Relaxed surfaces of Cs2Ti2AlBO8 (I-42d)

Miller indices refer to the conventional cell with roughly a = 7.9 Å, c = 15.8 Å. A slab's termination, or an adsorbate's site, needn't be the most stable one. Unless it was free, the lattice is the bulk crystal's, which may come from another functional.

A (112) slab (6 Al, 6 B, 12 Cs, 48 O and 12 Ti atoms), relaxed in r2SCAN with the first 28 atoms held:
84
Lattice="9.6379 0 0 0 11.1831 0 0 0 28.9084" pbc="T T F"
Cs 6.42 5.597 12.744
Cs 1.601 8.382 12.744
Cs 1.596 2.801 12.752
Cs 6.415 11.178 12.752
O 0.003 5.447 13.086
O 4.822 8.532 13.086
O 9.607 0.159 13.349
O 4.788 2.637 13.349
Ti 0.065 5.439 14.901
Ti 4.884 8.54 14.901
Ti 9.526 0.152 15.15
Ti 4.707 2.643 15.15
O 0.959 3.996 15.549
O 0.866 6.953 15.464
O 5.685 7.026 15.464
O 5.778 9.983 15.549
O 8.027 5.433 15.567
O 3.208 8.546 15.567
O 7.79 0.144 15.684
O 2.971 2.652 15.684
O 5.501 4.157 15.723
O 0.682 9.822 15.723
O 5.611 1.201 15.783
O 0.792 1.595 15.783
B 6.394 0 16.164
B 1.575 2.796 16.164
Al 6.394 5.592 16.164
Al 1.575 8.387 16.164
Cs 4.899 3.057 8.269
Cs 0.055 5.685 8.291
Cs 4.874 8.294 8.291
Cs 0.08 10.921 8.269
O 7.981 3.073 8.611
O 3.162 10.906 8.611
O 3.213 5.723 8.797
O 8.032 8.256 8.797
Ti 8.141 2.957 10.326
Ti 3.322 11.022 10.326
Ti 3.143 5.746 10.525
Ti 7.962 8.233 10.525
O 4.154 1.404 10.835
O 8.973 1.392 10.835
O 9.095 4.388 10.986
O 4.277 9.591 10.986
O 6.48 2.984 11.101
O 1.402 5.779 11.128
O 6.221 8.2 11.128
O 1.661 10.995 11.101
O 3.938 4.229 11.18
O 8.857 6.77 11.207
O 4.038 7.209 11.207
O 8.757 9.75 11.18
B 0.019 5.602 11.523
B 4.838 8.376 11.523
Al 4.832 2.804 11.572
Al 0.013 11.175 11.572
Cs 3.156 5.563 16.976
Cs 7.975 8.415 16.976
Cs 3.187 0.005 17.054
Cs 8.006 2.791 17.054
O 1.574 2.91 17.67
O 6.393 11.069 17.67
O 6.385 5.7 17.943
O 1.566 8.279 17.943
Ti 1.624 2.906 19.445
Ti 6.443 11.073 19.445
Ti 6.219 5.797 19.703
Ti 1.4 8.182 19.703
O 2.352 1.354 20.049
O 7.171 1.442 20.049
O 2.631 4.331 19.989
O 7.45 9.648 19.989
O 9.573 3.043 20.086
O 4.442 5.844 20.117
O 9.261 8.135 20.117
O 4.754 10.936 20.086
B 3.098 5.606 20.157
B 7.917 8.373 20.157
Al 7.909 2.932 20.335
O 2.222 6.648 20.254
O 7.041 7.331 20.254
Al 3.09 11.047 20.335
O 6.988 4.339 20.454
O 2.169 9.64 20.454

A (110) slab (4 Al, 4 B, 8 Cs, 32 O and 8 Ti atoms), relaxed in r2SCAN:
56
Lattice="9.6379 0 0 -3.15 9.1086 0 0 0 27.9577" pbc="T T F"
O 2.441 8.975 8.557
O -1.061 3.71 8.771
O 3.446 6.291 9.279
Cs 6.619 5.666 9.365
Cs 3.228 1.043 9.537
Ti 3.387 8.139 9.65
O 5.201 8.686 9.736
O 1.644 3.96 9.868
Al 3.084 4.806 9.947
Ti -0.099 3.285 10.057
B 9.492 0.084 10.237
O 0.153 1.411 10.274
O -2.367 8.31 10.813
O 4.272 4.109 10.962
O 2.66 8.399 11.332
O -0.857 3.951 11.617
Ti -1.633 7.816 12.437
O 0.036 8.471 12.457
O 4.828 1.721 12.577
Ti 4.913 3.525 12.582
O -1.613 6.02 12.598
Al 1.679 9.069 12.58
B 8.048 4.536 12.702
Cs 1.504 5.689 12.695
Cs 7.919 1.237 12.77
O 6.638 4.04 12.754
O -2.538 8.538 13.802
O 3.903 4.17 13.941
O -0.916 4.17 14.017
O 2.281 8.538 14.155
Cs 3.1 1.237 15.188
O 1.819 4.04 15.203
B 3.229 4.536 15.255
Cs 6.323 5.689 15.263
O 0.009 1.721 15.38
Ti 0.094 3.525 15.376
O 3.206 6.02 15.36
Al 6.498 9.069 15.377
Ti 3.186 7.816 15.521
O 4.855 8.471 15.5
O 3.962 3.951 16.341
O -2.159 8.399 16.625
O -0.547 4.109 16.996
O 2.452 8.31 17.144
B 4.673 0.084 17.721
O 4.972 1.411 17.684
Ti 4.72 3.285 17.9
Al 7.903 4.806 18.011
O 6.463 3.96 18.09
O 0.382 8.686 18.222
Ti -1.432 8.139 18.308
Cs 8.047 1.043 18.421
Cs 1.8 5.666 18.593
O -1.373 6.291 18.679
O 3.758 3.71 19.187
O -2.378 8.975 19.401

A (102) slab (8 Al, 8 B, 16 Cs, 64 O and 16 Ti atoms), relaxed in r2SCAN with the first 48 atoms held:
112
Lattice="7.9076 0 0 0 22.285 0 0 0 28.0366" pbc="T T F"
O 3.052 9.829 12.53
Ti 1.977 11.275 12.474
O 3.003 12.773 12.542
Al 3.954 2.765 12.626
Ti 1.762 5.551 12.626
Cs 5.938 5.551 12.626
O 2.827 7.003 12.563
Al 3.954 8.337 12.626
Cs 5.931 11.127 12.621
B 3.954 13.908 12.626
O 3.207 15.187 12.565
Ti 2.192 16.693 12.626
Cs 5.924 16.693 12.626
B 3.954 19.479 12.626
Cs 5.931 22.26 12.631
O 3.052 1.273 12.721
O 2.827 4.098 12.688
O 3.207 18.199 12.686
O 3.003 20.614 12.709
Ti 1.977 22.112 12.777
O 4.905 19.554 13.761
O 0.902 11.208 13.919
O 4.701 13.838 13.905
O 5.08 2.818 13.959
O 0.747 5.601 14.132
O 4.856 8.23 14.117
O 1.127 16.62 14.078
O 0.951 22.17 14.276
O 6.781 15.34 15.348
O 7.006 18.166 15.315
Ti 5.931 19.612 15.259
O 6.957 21.109 15.328
O 7.161 1.239 15.35
Cs 1.97 2.745 15.411
Ti 6.146 2.745 15.411
B 0 5.531 15.411
Cs 1.977 8.311 15.416
Al 0 11.102 15.411
Cs 1.984 13.887 15.411
Ti 5.715 13.887 15.411
Al 0 16.673 15.411
Cs 1.977 19.464 15.406
B 0 22.244 15.411
O 7.161 4.251 15.472
O 6.957 6.666 15.494
O 7.006 9.609 15.507
O 6.781 12.435 15.474
Ti 5.931 8.163 15.563
O 4.905 2.973 8.375
O 5.035 8.4 8.52
O 4.602 19.404 8.57
O 4.773 13.679 8.682
Cs 2.2 3.165 9.275
Cs 2.253 8.465 9.406
O 7.356 1.728 9.577
Cs 2.099 13.857 9.555
Ti 5.969 3.02 9.658
O 6.946 4.64 9.747
Cs 2.046 19.547 9.703
O 6.735 21.118 9.69
O 7.388 6.983 9.79
Ti 6.113 8.399 9.786
O 7.042 15.219 9.781
O 7.006 18.185 9.827
Ti 5.707 19.552 9.813
O 7.261 9.915 9.865
Ti 5.866 13.759 9.935
Al 7.68 0.158 10.044
O 7.065 12.29 10.002
B 7.666 5.709 10.142
Al 7.724 16.706 10.087
B 7.738 11.135 10.193
O 1.058 11.206 10.876
O 0.813 5.493 11.051
O 1.227 16.732 11.056
O 4.935 2.84 11.19
O 0.978 22.171 11.233
O 5.111 8.293 11.331
O 4.727 19.549 11.398
O 4.917 13.852 11.529
O 0.963 5.586 16.508
O 0.773 22.174 16.639
O 1.157 11.145 16.706
O 0.981 16.598 16.847
O 4.932 19.552 16.804
O 5.181 2.707 16.98
O 4.767 13.945 16.986
O 5.011 8.232 17.16
B 3.784 8.304 17.844
B 3.712 13.73 17.894
Al 3.771 2.732 17.95
O 3.111 7.148 18.035
Al 3.726 19.28 17.993
Ti 1.912 5.679 18.102
O 3.053 1.253 18.21
O 3.308 9.523 18.172
O 3.434 12.456 18.247
Ti 1.753 22.172 18.224
O 3.088 4.219 18.256
Ti 2.159 11.039 18.251
O 2.993 14.798 18.289
O 2.781 20.606 18.347
Cs 6 22.176 18.333
Ti 2.015 16.418 18.379
Cs 6.053 5.581 18.482
O 3.402 17.71 18.459
Cs 6.207 10.973 18.631
Cs 6.154 16.273 18.762
O 0.819 5.76 19.354
O 0.648 0.034 19.467
O 1.081 11.038 19.517
O 0.951 16.465 19.661
